Relaxed structures from a DFT study of randomly placed interstitial N atoms in CoSi (P213); 12.0 per 100 lattice sites

They can include metastable forms, forms that only their symmetry keeps from distorting, and reference structures, such as a clean host or a free molecule. Many lattices were held, and may come from another functional. Learned potentials proposed many of the starting structures, and made any amorphous part.

A periodic cell (96 Co, 23 N and 96 Si atoms), relaxed in PBEsol with the lattice free:
215
Lattice="-0.1476 -9.0201 -9.1403 0.0765 -9.1324 9.255 -13.555 -0.0532 -0.1684" pbc="T T T"
Co -8.669 -8.67 -8.661
Co -3.958 -8.327 -8.399
N -0.689 -9.485 -8.322
Co -12.78 -8.467 -8.281
Si -10.648 -8.485 -7.569
Si -6.077 -8.402 -7.611
Si -1.763 -8.243 -7.589
Co -0.795 -10.919 -7.195
N -7.743 -8.513 -7.084
Co -12.116 -9.839 -6.216
Si -12.974 -7.612 -6.164
N -9.104 -10.86 -6.121
N -4.644 -10.805 -6.115
Co -2.924 -9.632 -6.113
Si -3.883 -7.473 -6.132
Si -12.99 -12.061 -6.043
Si -8.426 -7.384 -5.96
Si -7.983 -12.192 -5.926
Co -7.288 -9.859 -5.847
Si -3.635 -12.162 -5.649
Co -10.681 -7.426 -5.485
Co -10.779 -12.039 -5.436
Si -10.072 -9.63 -5.401
Si -0.76 -5.291 -5.277
Si -0.793 -9.704 -5.164
Co -1.652 -7.455 -5.243
Co -6.057 -7.423 -5.171
Co -1.591 -11.825 -4.919
Si -5.249 -9.619 -4.943
Co -6.061 -11.739 -4.714
Co -13.065 -12.905 -3.964
Co -12.922 -8.479 -3.976
Si -12.107 -6.238 -4.004
Si -7.567 -6.038 -4.011
Co -12.931 -3.935 -4.027
Co -8.368 -12.999 -3.865
Si -12.104 -10.725 -3.898
Co -3.797 -8.29 -3.856
Si -2.94 -6.05 -3.894
Co -8.109 -8.325 -3.831
Si -2.948 -10.478 -3.655
N -9.662 -9.466 -3.739
Si -7.653 -10.649 -3.646
Co -3.873 -12.729 -3.506
Si -10.78 -4.148 -3.359
Si -6.359 -3.561 -3.354
Si -10.701 -12.932 -3.266
Co -9.752 -6.241 -3.151
Si -10.76 -8.262 -3.084
Si -1.577 -8.311 -2.987
Si -6.042 -8.091 -3.012
Co -0.678 -6.154 -2.954
Co -5.086 -6.093 -2.988
Si -1.522 -3.872 -2.993
Co -0.875 -15.142 -2.892
Si -1.644 -12.728 -2.942
Si -6.041 -12.909 -2.81
Co -5.048 -10.623 -2.753
Co -0.67 -10.607 -2.835
Co -5.337 -15.353 -2.741
Co -9.809 -10.998 -2.701
N -9.738 -3.017 -2.564
N -5.911 -4.558 -2.026
Co -12.092 -14.066 -1.949
Si -12.875 -7.553 -1.781
Co -7.618 -5.362 -1.818
Co -12.011 -5.32 -1.796
N -9.094 -14.885 -1.685
Co -12.028 -9.795 -1.68
N -6.028 -9.204 -1.672
Si -12.989 -16.567 -1.607
Co -3.25 -14.543 -1.578
N -1.553 -13.86 -1.609
Si -12.901 -12.002 -1.618
Co -7.721 -9.925 -1.553
Si -8.416 -7.588 -1.632
Si -3.704 -7.52 -1.603
Co -2.819 -5.262 -1.647
Si -12.905 -3.189 -1.634
Co -7.363 -14.138 -1.537
Co -2.849 -9.718 -1.485
Si -8.32 -3.112 -1.539
Si -3.632 -2.708 -1.5
Si -8.406 -12.162 -1.429
Si -3.87 -12.124 -1.371
Si -8.758 -16.491 -1.196
Si -9.83 -0.948 -0.976
Si -9.762 -5.438 -0.89
Co -6.049 -2.877 -0.901
N -11.897 -1.909 -0.908
N -11.76 -15.478 -0.766
Si -0.599 -9.497 -0.834
Co -10.693 -7.609 -0.845
Si -5.01 -5.444 -0.806
Co -1.597 -12.163 -0.658
Si -9.89 -9.873 -0.697
Co -6.151 -7.469 -0.686
Co -1.533 -7.45 -0.717
Si -0.738 -5.24 -0.704
Co -1.532 -2.988 -0.682
Co -6.296 -16.626 -0.588
Si -5.301 -14.405 -0.579
Co -10.778 -12.069 -0.616
Co -6.141 -12.067 -0.551
Co -10.512 -3.228 -0.612
Co -10.688 -17.038 -0.457
Co -1.648 -16.433 -0.547
Si -10.258 -14.282 -0.541
Si -4.991 -10.021 -0.537
Si -0.47 -14.429 -0.376
N -1.638 -10.535 0.078
Si -12.225 -6.315 0.297
Co -3.99 -3.87 0.353
Co -8.44 -8.491 0.538
Si -2.959 -6.201 0.522
Si -7.514 -6.142 0.514
Co -13.036 -12.858 0.591
Co -12.937 -8.416 0.577
Co -3.866 -8.442 0.605
Co -8.292 -4 0.551
Si -7.494 -1.735 0.595
Co -8.339 -12.982 0.73
Si -7.583 -10.713 0.653
Si -12.105 -10.612 0.679
Co -12.916 -4.113 0.653
Si -3.056 -15.191 0.811
Si -7.486 -15.134 0.779
Co -3.844 -12.964 0.776
Si -2.922 -1.598 0.848
Si -12.027 -1.903 0.868
Si -11.965 -15.524 1.033
Si -3.085 -10.736 0.982
Si -6.045 -3.9 1.201
Co -5.192 -6.306 1.321
Co -9.759 -1.781 1.305
Co -5.296 -1.618 1.291
Si -6.111 -8.478 1.423
Si -10.693 -8.401 1.412
Co -9.666 -6.303 1.397
N -11.41 -5.261 1.404
Si -10.467 -12.897 1.489
Co -9.781 -10.697 1.546
Co -9.748 -15.147 1.591
Si -6.081 -12.984 1.598
Co -5.255 -10.786 1.58
Si -1.626 -8.293 1.619
Co -0.712 -6.193 1.608
Si -10.311 -3.926 1.577
Co -5.244 -15.301 1.665
Si -1.578 -12.974 1.678
Si -1.419 -3.926 1.691
Co -0.668 -15.281 1.751
Co -0.708 -10.633 1.842
N -3.135 -3.893 1.976
N -12.006 -12.907 2.293
Si -8.253 -7.595 2.645
Co -7.424 -9.876 2.742
Co -2.884 -5.643 2.657
Si -3.933 -7.622 2.779
Co -7.656 -5.402 2.802
Si -8.359 -12.102 2.925
Co -12.094 -9.674 2.893
Co -3.08 -9.707 2.916
Si -12.962 -7.465 2.904
Co -2.889 -14.36 3.003
Co -7.457 -14.349 2.974
Si -3.807 -12.103 3.03
Co -12.213 -5.188 3.046
N -6.12 -3.994 2.984
Co -12 -14.568 3.093
Si -13.014 -11.828 3.2
Si -5.382 -5.537 3.438
Si -9.847 -9.95 3.667
Si -5.355 -9.841 3.712
Co -6.255 -7.529 3.69
Co -10.888 -7.283 3.732
Si -9.756 -5.227 3.71
Si -9.718 -14.393 3.81
Si -5.241 -14.389 3.829
Co -10.677 -12.168 3.814
Co -6.18 -12.058 3.789
Si -0.804 -9.501 3.825
N -9.335 -8.289 3.809
Co -1.646 -7.381 3.933
Si -0.853 -5.205 3.939
Co -1.573 -12.307 3.952
N -3.899 -4.973 4.139
Co -4.141 -8.269 4.884
Co -3.842 -13.136 5.026
N -1.473 -10.681 4.969
Co -8.414 -12.97 5.139
Si -7.578 -10.515 5.054
Si -11.904 -10.537 5.151
Si -3.143 -10.279 5.187
Co -12.938 -8.365 5.163
Si -12.109 -6.093 5.18
Si -7.377 -6.093 5.208
Co -8.321 -8.25 5.334
Si -3.15 -6.146 5.3
Co -9.784 -6.081 5.778
Co -9.684 -10.458 5.903
Si -6.073 -8.378 5.931
Co -5.539 -10.594 5.99
N -3.876 -11.573 6.067
Si -10.525 -8.232 6.07
N -2.99 -8.888 6.331
Co -0.327 -10.751 6.432
Si -1.353 -8.275 6.351
N -7.375 -8.287 7.105
Co -11.912 -9.534 7.236
Co -7.447 -10.101 7.599
Si -3.797 -7.709 7.687
Co -2.801 -9.735 8.117
Si -0.585 -9.673 8.346
Si -5.159 -9.862 8.392

A periodic cell (96 Co, 23 N and 96 Si atoms), relaxed in PBEsol with the lattice free:
215
Lattice="4.604 -9.0291 4.4913 13.721 4.4635 -0.0117 -0.0524 4.5851 13.6675" pbc="T T T"
Co 5.203 0.552 0.607
Si 10.624 2.802 0.757
Si 2.842 0.663 1.441
Co 3.802 -1.585 1.479
Si 7.588 0.585 1.5
Si 12.111 0.725 1.576
Co 12.935 2.882 1.56
N 5.167 2.191 1.804
Co 8.451 2.626 1.815
Co 10.697 3.869 2.712
Si 5.172 -3.057 2.825
Co 6.328 -0.902 2.826
Co 1.404 -0.631 2.82
Co 15.191 -0.525 2.89
Si 14.329 1.615 2.917
Si 9.994 -2.947 3.033
Co 10.8 -0.542 2.995
Si 5.601 1.176 3.136
Si 9.882 1.515 3.077
Co 2.507 1.748 3.52
Co 7.764 -2.934 3.592
Si 12.979 3.993 3.551
Si 3.576 -5.191 3.746
Si 8.495 -5.209 3.714
Co 16.623 -3 3.726
Co 12.129 -2.792 3.735
Si 4.132 -0.995 3.693
Co 2.811 -2.81 3.759
Si 8.605 -0.758 3.808
Si 12.962 -0.608 3.806
Co 12.089 1.487 3.808
Si 8.245 3.643 3.855
N 4.089 0.764 3.983
Co 7.638 1.403 3.994
N 12.243 3.058 4.797
Co 4.952 -3.999 4.925
Co 14.558 -3.709 5.022
Co 5.122 -8.399 5.129
Si 6.004 -6.02 5.115
Co 9.882 -3.86 5.107
N 6.599 -3.15 5.093
Si 15.243 -1.455 5.076
Si 1.524 -1.433 5.078
Si 6.463 -1.404 5.099
Co 0.71 0.721 5.144
Co 14.342 0.745 5.135
Si 10.877 -6.02 5.187
Si 10.825 -1.447 5.191
Co 9.965 0.761 5.313
N 13.062 -4.774 5.395
Si 6.328 2.74 5.425
Si 10.633 2.991 5.42
Co 5.592 0.598 5.472
Si 3.34 1.139 5.609
Co 3.773 -6.108 5.934
Si 16.675 -3.843 5.911
Si 2.888 -3.698 5.919
Co 8.133 -5.992 6.009
Si 11.971 -3.576 6.04
Co 3.995 -1.65 5.951
Co 13.046 -1.553 6.04
Si 7.879 -3.794 6.102
Co 8.767 -1.519 6.127
N 2.488 -0.293 6.137
Co 8.445 3.02 6.147
Co 4.121 3.153 6.144
Si 7.757 0.626 6.173
Si 12.256 0.743 6.183
Si 12.273 5.287 6.236
Co 13.245 3.007 6.378
Si 5.481 -2.921 7.006
Si 14.586 -2.835 7.138
Co 15.331 -0.673 7.24
Si 5.079 -7.415 7.338
Co 5.988 -5.105 7.286
Co 10.872 -5.093 7.336
Co 6.45 -0.93 7.369
Si 9.738 1.542 7.424
Si 0.966 1.613 7.408
N 13.001 6.629 7.425
Si 9.898 -2.922 7.521
Co 10.853 -0.63 7.467
Si 5.558 1.539 7.489
Si 14.501 1.545 7.476
Co 10.809 3.923 7.513
Co 6.217 3.779 7.581
Co 1.528 -0.522 7.831
Si 3.691 -5.292 8.067
Co 2.934 -2.756 8.063
Si 8.161 -5.32 8.169
N 13.896 -4.008 8.219
Co 7.588 -3.16 8.231
Co 16.619 -3.009 8.156
Si 4.169 -0.844 8.159
N 4.666 -3.838 8.255
Si 13.041 -0.831 8.279
Si 8.675 -0.505 8.256
Co 12.068 -2.934 8.364
N 4.218 0.884 8.371
Co 12.437 1.458 8.547
Co 7.625 1.625 8.47
Si 3.95 3.712 8.46
Si 8.359 3.831 8.459
Si 13.027 3.805 8.549
N 10.77 2.233 8.615
Co 11.745 5.95 8.769
N 9.726 -5.474 8.945
Co 2.64 1.762 8.874
N 7.485 -1.495 9.037
Co 14.515 0.286 9.481
Si 6.212 -6.075 9.719
Co 9.881 -3.73 9.728
Si 15.374 -1.727 9.71
Si 10.837 -1.526 9.749
Co 9.905 0.69 9.75
N 16.069 1.571 9.847
Si 6.186 2.922 9.882
Co 9.605 5.148 9.89
Co 14.21 5.246 9.933
Co 5.491 -3.852 9.96
Co 14.617 -3.848 9.961
Co 17.658 -1.693 10.041
Si 6.049 -1.541 9.999
Co 5.288 0.639 9.994
Si 1.269 3.102 9.951
Si 15.167 3.124 9.961
Si 10.671 3.204 10.039
Co 3.835 -1.653 10.283
Si 12.134 -3.841 10.626
Si 7.741 -3.736 10.585
Co 13.049 -1.79 10.607
Si 17.024 0.32 10.615
Co 8.715 -1.611 10.684
Si 7.657 0.79 10.691
Si 12.313 0.755 10.726
Co 4.05 2.848 10.736
Si 7.495 5.201 10.732
Si 2.967 0.656 10.759
Co 8.465 2.951 10.816
Co 12.876 3.118 10.796
Co 12.712 7.427 10.814
Si 12.002 5.249 10.856
N 14.033 0.6 11.209
Co 6.633 -5.234 11.804
Co 10.919 -0.627 11.882
Si 9.963 -3.046 12.019
Co 6.394 -0.577 12.025
Si 9.989 1.573 11.992
Si 5.567 -3.137 12.127
Si 14.32 -3.051 12.145
Co 14.85 -0.829 12.067
Si 5.31 1.518 12.094
Co 1.196 3.824 12.082
Co 6.146 3.891 12.053
Co 15.141 3.981 12.098
N 2.854 4.682 12.097
Si 14.241 6.1 12.131
N 4.238 -1.965 12.175
Co 10.642 3.887 12.189
Si 9.696 6.023 12.199
N 16.484 0.188 12.251
Si 14.289 1.863 12.383
Si 8.644 -0.812 12.713
Co 12.053 -2.991 12.949
Co 7.69 -2.849 12.922
Co 7.501 1.688 12.931
Si 3.966 3.637 12.947
Si 12.829 -0.779 13.04
Co 2.809 1.623 12.978
Co 12.078 1.723 13.03
Si 8.347 3.842 12.967
Si 12.892 3.926 12.984
Co 7.439 6.118 13.04
Co 11.929 6.095 13.047
Si 12.814 8.23 13.007
N 5.25 -4.8 13.053
Si 17.353 -1.053 13.086
Si 3.659 -0.581 13.113
Co 16.378 1.806 13.228
Co 10.172 0.443 14.036
N 8.351 0.2 14.102
Si 6.506 -1.298 14.227
Co 9.905 -3.891 14.262
Co 14.209 0.587 14.302
Co 5.144 0.755 14.259
Si 1.398 3.043 14.328
Si 6.083 3.01 14.275
Co 14.204 5.314 14.318
Si 10.805 -1.689 14.391
Si 15.074 -1.627 14.406
Si 10.849 3.214 14.386
Si 15.135 3.232 14.41
Co 9.722 5.168 14.351
Co 5.571 -3.579 14.467
Si 7.789 -3.706 15.012
N 9.83 1.972 15.001
Si 16.855 0.688 15.099
Co 8.664 -1.591 15.242
Si 12.166 0.749 15.226
Si 2.815 0.902 15.187
Si 7.278 1.008 15.214
Co 8.289 3.046 15.217
Co 12.975 3.078 15.239
Co 12.97 -1.652 15.305
Co 3.601 -1.315 15.318
N 5.382 -1.959 15.427
N 15.331 0.784 15.952
Co 6.225 -0.537 16.446
Co 10.811 -0.664 16.623
Si 9.893 -2.916 16.654
Si 14.239 1.921 16.677
Si 5.044 -3.037 16.753
Co 15.204 -0.881 16.76
Si 12.969 -0.661 17.363
Co 7.416 -2.719 17.586

A periodic cell (96 Co, 23 N and 96 Si atoms), relaxed in PBEsol with the lattice free:
215
Lattice="-0.0157 -9.0166 -9.068 0.0122 -9.1447 9.1961 -13.6615 -4.5429 0.0112" pbc="T T T"
Co -13.171 -12.868 -8.504
Si -3.023 -10.513 -8.193
Si -1.605 -8.342 -7.562
Si -6.231 -12.605 -7.492
Co -0.668 -10.767 -7.503
Co -5.251 -10.573 -7.417
Si -10.752 -12.346 -7.163
N -12.325 -12.981 -6.878
Si -3.738 -12.07 -6.161
Co -7.557 -9.519 -6.173
Co -7.626 -14.125 -6.087
Si -8.271 -11.781 -6.13
N -13.616 -10.644 -6.069
Co -2.815 -9.795 -6.143
Si -3.787 -7.565 -6.106
Co -12.096 -14.715 -6.032
Si -12.7 -12.015 -5.49
Si -9.766 -13.78 -5.329
Co -6.092 -11.963 -5.299
Si -5.022 -9.964 -5.254
Si -0.732 -9.975 -5.339
Si -5.4 -14.281 -5.184
Co -1.596 -12.114 -5.197
Si -9.805 -9.478 -5.241
Co -10.435 -11.608 -5.052
Co -1.718 -7.538 -5.08
N -4.95 -8.247 -4.933
Si -0.936 -5.247 -4.922
N -10.804 -14.95 -4.539
Co -3.9 -12.98 -4.018
Si -7.701 -10.384 -4.044
Co -13.351 -13.269 -3.919
Co -8.304 -12.62 -3.913
Si -2.897 -10.635 -3.909
Co -8.621 -8.136 -3.896
Co -12.999 -17.592 -3.79
Si -7.624 -15.051 -3.823
Si -12.3 -15.379 -3.689
Si -11.917 -10.376 -3.718
Co -13.027 -8.407 -3.676
Si -3.047 -6.092 -3.709
Co -3.813 -8.24 -3.44
Si -1.53 -12.978 -3.063
Si -6.07 -12.814 -3.119
Co -5.324 -15.221 -3.05
Co -0.924 -15.247 -2.984
Co -4.961 -10.843 -3.015
N -6.44 -9.725 -3.026
Si -1.555 -8.441 -2.981
Si -6.367 -7.995 -2.972
Si -10.326 -12.652 -2.888
Co -9.677 -10.444 -2.869
Co -0.52 -6.164 -2.894
Co -5.333 -6.005 -2.89
Si -10.735 -17.436 -2.845
Co -9.807 -15.194 -2.801
Co -0.726 -10.87 -2.849
Si -10.664 -8.289 -2.825
Co -9.838 -6.113 -2.761
Si -1.583 -3.912 -2.806
N -12.005 -13.068 -2.696
Co -2.932 -14.204 -1.904
Co -7.555 -13.919 -1.881
Si -3.624 -12.129 -1.793
N -2.84 -8.27 -1.759
Si -4.156 -3.14 -1.65
Si -4.143 -16.751 -1.615
Co -12.074 -14.588 -1.555
Co -7.557 -18.727 -1.543
Si -8.547 -16.644 -1.466
Si -12.693 -11.986 -1.475
Si -8.375 -11.826 -1.525
Co -2.769 -10.122 -1.536
Co -11.958 -9.741 -1.515
Si -8.445 -7.499 -1.496
Co -2.959 -5.19 -1.457
Co -11.961 -18.707 -1.374
Si -12.979 -16.696 -1.429
Co -7.563 -9.634 -1.415
Si -12.899 -7.622 -1.426
Co -7.637 -5.213 -1.396
Si -4.083 -7.162 -1.251
Si -5.548 -14.471 -0.857
Si -5.317 -9.81 -0.938
Co -1.212 -7.532 -0.883
N -2.968 -15.738 -0.831
N -7.43 -15.433 -0.815
Si -9.902 -14.143 -0.773
Co -6.245 -11.934 -0.763
Co -1.276 -16.533 -0.657
Si -0.642 -14.323 -0.73
Si -0.593 -9.886 -0.737
Co -6.225 -7.423 -0.677
Si -0.594 -5.323 -0.722
Si -5.458 -5.098 -0.736
N -2.974 -2.288 -0.675
Si -5.354 -18.904 -0.592
Si -9.794 -18.807 -0.582
Co -6.045 -16.748 -0.56
Co -10.672 -16.534 -0.597
N -4.498 -13.067 -0.604
Co -1.515 -12.169 -0.559
Si -9.798 -9.709 -0.614
Si -9.816 -5.418 -0.617
Co -1.33 -3.137 -0.556
Si -0.441 -0.942 -0.593
Co -10.558 -11.824 -0.548
Co -10.739 -7.511 -0.545
Co -10.656 -20.968 -0.399
N -3.882 -9.883 0.097
Co -12.873 -12.977 0.625
Co -8.375 -12.855 0.601
Si -12.068 -15.196 0.653
Si -7.476 -10.578 0.721
Co -8.507 -8.386 0.672
N -10.026 -4.362 0.737
Co -3.418 -3.83 0.698
Co -8.284 -3.633 0.709
Si -12.111 -19.61 0.805
Si -7.499 -19.597 0.844
Co -8.426 -17.558 0.753
Si -12.015 -10.677 0.807
Co -12.939 -8.576 0.755
N -2.124 -7.567 0.751
Si -12.113 -6.271 0.82
Si -7.627 -6.054 0.796
Si -3.056 -6.066 0.824
Co -12.961 -17.475 0.854
Si -3.051 -15.382 0.901
Si -7.624 -15.347 0.917
Co -4.031 -8.208 0.922
N -5.086 -4.747 0.922
Co -3.969 -17.608 0.973
Si -2.807 -10.954 0.987
Co -3.578 -13.148 1.066
Si -6.236 -13.217 1.315
Co -9.792 -14.922 1.361
Co -0.644 -10.682 1.39
Si -6.2 -8.27 1.436
Si -10.691 -17.434 1.522
Co -0.766 -15.293 1.46
Si -10.562 -12.777 1.514
Co -5.285 -15.292 1.596
Co -5.253 -10.281 1.554
Si -10.657 -8.443 1.644
Co -0.583 -6.276 1.609
Si -6.157 -17.445 1.666
Co -9.674 -10.638 1.671
Co -9.822 -6.197 1.683
Si -1.391 -4.003 1.662
Co -9.705 -19.557 1.776
Si -1.434 -13.06 1.751
Si -1.315 -8.621 1.858
N -5.077 -12.108 1.973
Co -5.245 -6.293 1.957
N -7.553 -8.285 2.512
N -10.101 -16.213 2.675
Co -11.815 -14.177 2.766
Si -8.247 -12.089 2.788
Co -7.443 -14.306 2.883
Co -11.909 -18.744 3.015
Si -8.387 -16.514 3.006
Si -12.848 -12.126 2.981
Co -12.087 -9.851 3.014
Co -2.894 -5.28 2.968
N -13.416 -15.103 3.072
Co -2.942 -9.919 3.107
Si -13.021 -7.761 3.051
Si -3.837 -7.632 3.144
Co -2.984 -14.506 3.176
Si -3.681 -12.219 3.163
Co -7.485 -10.018 3.15
Si -13.121 -16.826 3.264
Si -8.638 -7.196 3.299
Co -5.968 -12.107 3.702
Si -5.273 -14.35 3.877
N -8.891 -13.34 3.868
Co -10.685 -11.925 3.857
Si -9.762 -9.846 3.87
Si -5.242 -9.837 3.875
Co -10.749 -7.742 3.899
Co -1.526 -7.708 3.924
Si -0.715 -5.422 3.863
Co -6.291 -7.584 3.986
Co -6.434 -16.279 4.066
Co -1.688 -12.285 4.217
Co -10.975 -16.461 4.295
Si -0.875 -9.932 4.265
Si -10.316 -14.225 4.403
Co -12.458 -13.29 5.048
Si -3.081 -6.157 5.133
N -6.886 -11.992 5.27
Si -3.197 -10.824 5.283
Si -11.911 -10.587 5.318
Co -3.968 -8.466 5.281
Co -3.935 -13.081 5.398
Si -7.796 -10.513 5.383
Co -8.536 -8.335 5.356
Si -7.701 -15.134 5.509
Co -8.532 -13.069 5.719
Si -12.256 -15.383 5.758
N -12.964 -11.806 6.051
Si -6.214 -8.448 6.111
Si -1.817 -8.284 6.081
Co -5.388 -10.819 6.169
Co -0.828 -10.862 6.345
Co -9.833 -10.715 6.328
Si -6.184 -13.087 6.414
Si -10.623 -12.944 6.52
Co -3.321 -9.888 7.339
N -1.538 -9.307 7.474
Si -8.425 -12.005 7.729
Co -11.953 -14.436 7.772
Si -12.757 -11.983 7.782
Co -6.289 -11.932 8.455
